Relaxed structures: amorphous Co39Fe29Nb19Y13

A learned potential made each cell by melting and quenching, and DFT then relaxed it at 0 K.

A cell of the glass, with its volume free (Co38Fe29Nb19Y13), relaxed in r2SCAN:
99
Lattice="11.3956 0 0 0 11.3956 0 0 0 11.3956" pbc="T T T"
Nb 9.478 4.359 0.033
Fe 0.165 5.969 0.543
Fe 4.282 9.189 0.589
Nb 0.358 11.002 0.657
Co 1.71 1.945 0.789
Fe 2.58 6.916 0.797
Nb 7.006 10.231 1.033
Fe 2.182 4.324 1.142
Co 9.622 9.865 1.183
Fe 4.682 0.204 1.264
Y 8.666 7.306 1.373
Y 4.908 5.026 1.537
Y 9.105 1.453 1.729
Co 0.056 3.597 1.742
Co 5.784 7.729 1.704
Nb 0.147 8.279 1.974
Fe 2.322 9.439 2.021
Fe 7.687 4.437 2.076
Nb 6.258 2.057 2.225
Co 3.988 2.412 2.258
Fe 2.485 0.379 2.392
Co 9.897 5.142 2.581
Co 0.34 1.47 2.684
Fe 4.7 9.931 2.871
Nb 0.95 5.859 3.054
Co 6.904 6.325 3.322
Co 8.956 9.794 3.338
Fe 0.054 10.489 3.377
Nb 2.199 3.146 3.461
Co 6.865 8.742 3.514
Fe 6.817 11.138 3.501
Y 3.635 7.406 3.798
Co 7.924 3.085 3.971
Nb 4.342 0.968 4.396
Fe 0.972 8.61 4.402
Co 2.66 10.208 4.375
Y 9.532 7.296 4.549
Fe 1.415 0.883 4.618
Y 5.329 4.087 4.705
Y 10.746 3.718 4.874
Y 9.59 0.633 4.97
Co 2.03 4.902 5.013
Co 6.75 1.402 5.064
Co 8.042 5.105 5.071
Co 5.131 10.003 5.138
Fe 7.517 10.118 5.613
Co 10.037 9.423 5.891
Y 6.189 7.348 5.979
Nb 2.554 2.837 6.352
Fe 3.679 5.637 6.422
Fe 3.04 0.236 6.453
Y 0.934 6.833 6.511
Co 0.492 1.392 6.573
Nb 0.814 10.228 6.577
Nb 3.432 8.953 6.736
Co 5.289 2.18 6.759
Nb 7.938 3.236 6.8
Co 7.632 0.872 7.332
Co 9.892 1.89 7.373
Nb 5.492 11.099 7.368
Nb 8.73 6.282 7.53
Fe 8.245 8.805 7.482
Fe 5.946 4.79 7.566
Nb 9.713 10.865 8.002
Co 2.074 4.751 8.21
Y 10.785 4.212 8.343
Co 10.522 8.154 8.261
Fe 3.925 1.315 8.439
Co 4.033 3.727 8.385
Co 1.809 8.535 8.432
Nb 3.965 6.669 8.536
Fe 5.972 8.855 8.468
Co 2.762 10.732 8.748
Co 6.806 6.729 8.932
Fe 6.243 2.315 9.006
Y 1.094 1.481 9.119
Fe 7.84 4.443 9.288
Fe 7.4 10.885 9.315
Fe 0.34 10.034 9.495
Co 3.944 8.999 9.63
Nb 8.816 1.935 9.654
Nb 0.897 6.714 9.676
Co 5.45 4.772 9.921
Nb 8.576 8.623 9.948
Co 9.532 6.355 9.959
Fe 5.131 11.036 10.169
Co 3.017 5.235 10.504
Co 0.931 4.017 10.64
Co 9.584 11.151 10.634
Co 6.267 8.647 10.751
Y 4.11 2.461 10.954
Co 4.734 6.92 10.978
Co 10.809 8.432 10.953
Fe 1.906 8.865 10.991
Fe 7.045 5.948 11.129
Fe 2.78 11.152 11.092
Co 6.848 1.042 11.174
Fe 10.931 2.174 11.251
Co 7.022 3.398 11.351

A cell of the glass, with its volume free (Co40Fe29Nb19Y13), relaxed in r2SCAN:
101
Lattice="11.4666 0 0 0 11.4666 0 0 0 11.4666" pbc="T T T"
Y 2.391 9.003 0.007
Co 2.929 0.569 0.179
Fe 6.826 5.932 0.29
Fe 10.992 9.479 0.319
Fe 5.302 1.092 0.37
Fe 6.254 3.392 0.499
Co 0.268 7.11 0.468
Y 8.007 9.036 0.62
Co 5.107 10.061 0.831
Fe 10.237 0.214 0.962
Co 8.64 3.995 0.974
Fe 1.305 2.028 1.1
Y 3.881 5.598 1.32
Nb 7.818 1.009 1.436
Co 8.717 6.425 1.463
Co 5.68 7.791 1.528
Co 3.583 2.723 1.668
Co 10.87 4.847 1.758
Fe 3.785 0.415 2.329
Co 1.381 6.154 2.345
Y 1.04 10.831 2.464
Co 5.655 2.137 2.601
Co 1.701 3.835 2.714
Nb 6.442 5.085 2.775
Co 7.862 3.099 2.875
Nb 5.953 10.66 3.021
Y 10.67 7.659 3.1
Y 10.51 2.363 3.186
Y 3.368 8.4 3.271
Fe 9.068 5.16 3.386
Y 9.25 10.588 3.477
Co 2.183 1.601 3.605
Nb 6.955 7.97 3.596
Co 7.526 1.184 4.102
Fe 3.901 3.16 4.125
Co 11.435 4.95 4.187
Co 5.022 6.634 4.231
Fe 2.716 5.373 4.283
Co 3.254 11.029 4.494
Co 5.122 1.012 4.706
Co 6.312 3.27 4.676
Co 1.131 6.923 4.84
Co 1.291 3.165 5.049
Co 7.354 5.625 5.003
Co 1.188 9.2 5
Co 8.741 8.003 5.146
Co 4.975 9.426 5.143
Fe 8.57 3.407 5.307
Co 4.979 4.925 5.598
Co 10.441 9.406 5.749
Y 0.42 0.291 5.892
Co 9.212 1.081 5.938
Y 7.339 10.337 5.942
Co 2.925 1.461 5.965
Nb 9.621 5.987 5.977
Fe 10.657 3.044 6.356
Fe 2.979 3.975 6.44
Fe 7.011 1.739 6.45
Co 4.913 2.722 6.536
Nb 0.653 5.151 6.809
Nb 2.968 10.035 6.773
Y 3.285 6.926 6.873
Y 6.506 7.381 6.858
Fe 0.529 7.982 6.914
Fe 4.931 0.396 7.017
Nb 7.002 4.322 7.292
Fe 1.236 2.499 7.475
Co 9.379 8.536 7.568
Co 9.596 10.907 7.638
Co 5.347 9.763 8.015
Fe 9.348 4.651 8.061
Co 4.521 4.549 8.159
Co 3.419 2.137 8.275
Nb 8.978 2.155 8.309
Fe 10.494 6.715 8.33
Co 1.932 0.131 8.36
Fe 7.136 0.115 8.385
Co 11.179 1.062 8.731
Fe 2.228 4.344 8.774
Nb 0.204 9.687 8.833
Co 2.691 8.899 8.887
Fe 11.285 3.837 9.049
Fe 7.682 9.268 8.992
Nb 5.894 2.23 9.114
Nb 8.081 6.611 9.434
Nb 1.11 6.791 9.491
Nb 4.056 11.292 9.603
Fe 3.45 5.902 9.902
Fe 1.518 2.088 9.95
Co 5.779 4.909 9.998
Fe 7.966 3.971 10.061
Nb 9.391 11.126 10.131
Y 5.28 8.027 10.17
Co 9.977 8.206 10.153
Fe 6.486 10.917 10.513
Fe 7.795 1.674 10.606
Nb 3.772 3.137 10.66
Nb 10.084 5.5 10.805
Fe 0.712 0.011 10.873
Nb 10.412 2.403 11.131
Nb 1.267 4.488 11.399

A cell of the glass, with its volume free (Co38Fe29Nb19Y13), relaxed in r2SCAN:
99
Lattice="11.3782 0 0 0 11.3782 0 0 0 11.3782" pbc="T T T"
Co 4.868 5.8 0.005
Fe 0.389 2.712 0.118
Y 4.92 1.165 0.195
Fe 10.398 8.763 0.215
Y 2.199 5.326 0.309
Fe 7.83 8.966 0.636
Fe 1.524 0.455 0.757
Y 9.173 4.013 0.783
Co 10.991 6.513 1.224
Fe 3.131 10.079 1.19
Co 4.599 3.605 1.291
Fe 8.599 6.82 1.345
Fe 1.503 8.19 1.44
Fe 0.075 10.152 1.737
Co 6.36 10.443 1.719
Y 5.101 8.008 1.794
Co 8.964 10.709 1.9
Co 0.07 4.299 1.976
Nb 6.489 5.218 1.984
Y 7.384 1.751 2.28
Nb 10.738 1.278 2.492
Y 2.376 2.579 2.543
Fe 9.634 8.5 2.52
Fe 3.951 5.378 2.793
Fe 1.61 5.812 2.915
Co 7.565 7.239 3.442
Co 9.695 5.808 3.501
Y 4.632 11.286 3.482
Fe 2.872 8.411 3.641
Nb 1.659 10.625 3.59
Co 9.618 3.114 3.725
Nb 0.304 7.696 3.732
Nb 7.636 9.727 3.784
Co 7.583 4.354 3.942
Nb 5.086 3.435 4.004
Fe 10.48 10.277 4.084
Co 8.723 0.58 4.318
Co 5.589 6.117 4.332
Co 0.69 1.578 4.44
Nb 0.381 4.213 4.506
Co 9.41 8.106 4.946
Nb 5.265 8.426 5.114
Co 2.82 3.404 5.237
Co 2.973 0.916 5.256
Y 2.779 6.327 5.62
Nb 7.622 2.605 5.653
Nb 7.899 6.197 5.691
Fe 10.172 1.58 5.77
Fe 2.985 9.753 5.764
Fe 9.57 4.14 5.927
Co 10.774 6.266 5.857
Co 0.501 11.066 5.953
Y 6.31 0.017 6.223
Fe 5.545 4.522 6.212
Nb 0.457 8.618 6.294
Co 7.339 8.536 6.426
Nb 9.264 10.307 6.372
Co 4.53 2.26 6.491
Co 0.706 4.474 6.924
Co 5.314 6.735 7.105
Y 1.427 1.997 7.155
Fe 9.568 7.752 7.412
Fe 3.764 11.358 7.423
Fe 7.571 4.487 7.478
Fe 5.194 9.228 7.702
Nb 3.433 4.271 7.775
Co 9.707 5.467 7.93
Co 10.582 0.167 8.048
Fe 1.571 10.753 8.058
Fe 7.417 6.806 8.321
Nb 2.729 8.529 8.288
Co 8.214 0.736 8.352
Nb 0.738 6.284 8.354
Nb 6.088 2.651 8.48
Y 10.04 2.889 8.663
Nb 11.118 9.174 8.9
Co 3.591 1.761 8.969
Co 5.69 5.207 9.024
Fe 5.745 11.362 9.093
Y 7.927 9.516 9.151
Co 3.282 6.241 9.263
Co 1.579 3.684 9.449
Co 8.143 4.596 9.679
Nb 5.301 7.727 9.719
Co 1.165 1.025 9.786
Fe 3.327 10.736 9.912
Nb 9.553 6.873 10.13
Fe 4.171 3.816 10.192
Co 7.646 1.971 10.304
Co 11.102 4.94 10.377
Co 0.841 7.436 10.516
Co 1.278 9.917 10.784
Y 10.056 0.271 10.87
Fe 7.116 6.315 10.908
Fe 3.053 8.229 10.911
Co 5.299 9.86 10.939
Co 2.618 2.334 11.119
Fe 6.436 3.79 11.103
Co 7.351 11.297 11.175

A cell of the glass, with its volume free (Co40Fe29Nb19Y13), relaxed in r2SCAN:
101
Lattice="11.4632 0 0 0 11.4632 0 0 0 11.4632" pbc="T T T"
Co 3.621 0.778 0.015
Nb 1.075 0.848 0.22
Nb 4.889 5.873 0.417
Y 2.318 7.538 0.352
Fe 11.038 7.546 0.402
Y 5.977 2.698 0.466
Co 9.95 0.035 0.816
Fe 0.761 3.23 0.857
Nb 9.336 5.954 0.998
Co 5.267 8.212 1.074
Co 3.055 2.458 1.616
Fe 2.771 4.701 1.61
Fe 0.521 5.578 1.621
Co 2.595 10.24 1.57
Fe 6.814 5.274 1.686
Nb 0.105 9.96 1.734
Y 5.358 11.096 1.696
Co 8.361 3.517 1.806
Fe 7.411 7.758 1.945
Fe 8.165 1.183 2.025
Fe 8.022 10.115 1.973
Fe 9.736 8.055 2.46
Co 10.392 4.1 2.612
Nb 10.939 1.586 2.651
Co 4.836 4.418 2.718
Fe 3.703 8.601 2.695
Co 0.692 7.665 2.809
Nb 2.269 0.706 3.131
Co 4.743 1.847 3.24
Fe 5.389 6.78 3.156
Fe 1.12 3.757 3.263
Co 9.686 10.875 3.323
Fe 6.663 3.122 3.464
Co 6.055 9.128 3.528
Nb 2.63 6.265 3.647
Co 8.922 2.481 3.873
Fe 3.198 3.387 4.078
Y 8.294 5.618 4.128
Fe 11.169 5.842 4.064
Co 8.368 8.9 4.162
Fe 4.207 10.694 4.292
Fe 10.894 8.946 4.378
Nb 1.951 9.307 4.393
Y 7.217 0.222 4.617
Co 0.201 11.252 4.577
Co 1.152 2.011 4.979
Co 4.358 8.177 4.972
Fe 10.756 3.492 5.091
Fe 6.626 7.678 5.376
Co 10.028 1.255 5.517
Fe 1.613 4.721 5.485
Y 5.094 5.16 5.562
Co 0.547 7.161 5.699
Co 9.61 10.345 5.754
Co 2.199 11.447 5.881
Y 4.306 1.642 6.015
Co 5.389 10.121 6.132
Nb 9.554 7.655 6.241
Y 7.857 3.056 6.519
Nb 2.776 7.183 6.517
Co 3.343 9.671 6.779
Nb 10.522 5.125 7.001
Nb 7.496 9.512 6.954
Co 0.268 1.012 7.05
Co 7.708 6.448 7.163
Y 0.437 9.837 7.224
Co 5.189 7.735 7.441
Fe 8.972 0.28 7.522
Nb 1.327 3.122 7.479
Co 6.311 0.411 7.691
Co 3.694 4.002 7.728
Co 1.627 5.531 7.831
Fe 10.233 2.495 8.129
Fe 0.07 7.29 8.187
Fe 9.501 9.181 8.522
Co 5.156 2.259 8.684
Co 5.251 9.824 8.671
Y 2.839 0.387 8.769
Co 8.915 4.236 8.922
Y 6.133 5.095 8.939
Nb 2.702 8.479 8.926
Fe 7.114 8.061 9.032
Co 3.551 6.16 9.055
Co 7.684 10.598 9.277
Nb 7.818 1.852 9.361
Nb 9.226 6.698 9.401
Co 0.476 2.158 9.733
Nb 10.364 0.064 9.783
Fe 11.386 8.954 9.995
Co 5.59 0.311 10.137
Y 0.14 4.998 10.094
Co 4.95 7.695 10.052
Y 3.069 3.495 10.33
Co 1.76 10.11 10.719
Fe 4.076 9.885 10.843
Co 7.941 4.609 10.965
Fe 6.492 9.462 11.001
Co 7.143 6.916 11.172
Nb 9.688 2.491 11.345
Nb 9.005 9.02 11.255
Fe 7.789 0.206 11.353
